Relaxed crystal structures

ZnAsP (I212121), relaxed in HSE06:
{"group": "I2_12_12_1", "cell": {"a": 7.754, "b": 7.229, "c": 4.315}, "sites": [["Zn", "4c", 0, 0.25, 0.8885], ["P", "4a", 0.0679, 0, 0.25], ["As", "4b", 0.25, 0.795, 0]]}

ZnAsP (P21), relaxed in HSE06:
{"group": "P2_1", "cell": {"a": 5.416, "b": 5.164, "c": 5.819, "beta": 123.5}, "sites": [["Zn", "2a", 0.434, 0.25, 0.2014], ["P", "2a", 0.2329, 0.4138, 0.7516], ["As", "2a", 0.7706, 0.5933, 0.532]]}

AuSiP (P63mc), relaxed in HSE06:
{"group": "P6_3mc", "cell": {"a": 3.5, "c": 11.515}, "sites": [["Au", "2b", "1/3", "2/3", 0], ["Si", "2b", "1/3", "2/3", 0.2037], ["P", "2b", "1/3", "2/3", 0.7936]]}

AuSiP (R-3m), relaxed in HSE06:
{"group": "R-3m", "cell": {"a": 3.503, "c": 34.516}, "sites": [["Au", "3a", 0, 0, 0], ["Au", "3b", 0, 0, 0.5], ["Si", "6c", 0, 0, 0.0688], ["P", "6c", 0, 0, 0.4324]]}

BeAsP (P21), relaxed in HSE06:
{"group": "P2_1", "cell": {"a": 5.152, "b": 4.845, "c": 5.318, "beta": 122.4}, "sites": [["Be", "2a", 0.4533, 0.25, 0.2127], ["P", "2a", 0.2526, 0.424, 0.7757], ["As", "2a", 0.7566, 0.5832, 0.539]]}

CuBeP (F-43m), relaxed in HSE06:
{"group": "F-43m", "cell": {"a": 5.348}, "sites": [["Cu", "4b", 0.5, 0.5, 0.5], ["Be", "4a", 0, 0, 0], ["P", "4c", 0.25, 0.25, 0.25]]}

CuBeP (P63mc), relaxed in HSE06:
{"group": "P6_3mc", "cell": {"a": 3.871, "c": 6.163}, "sites": [["Cu", "2a", 0, 0, 0.282], ["Be", "2b", "1/3", "2/3", -0.1229], ["P", "2b", "1/3", "2/3", 0.2266]]}
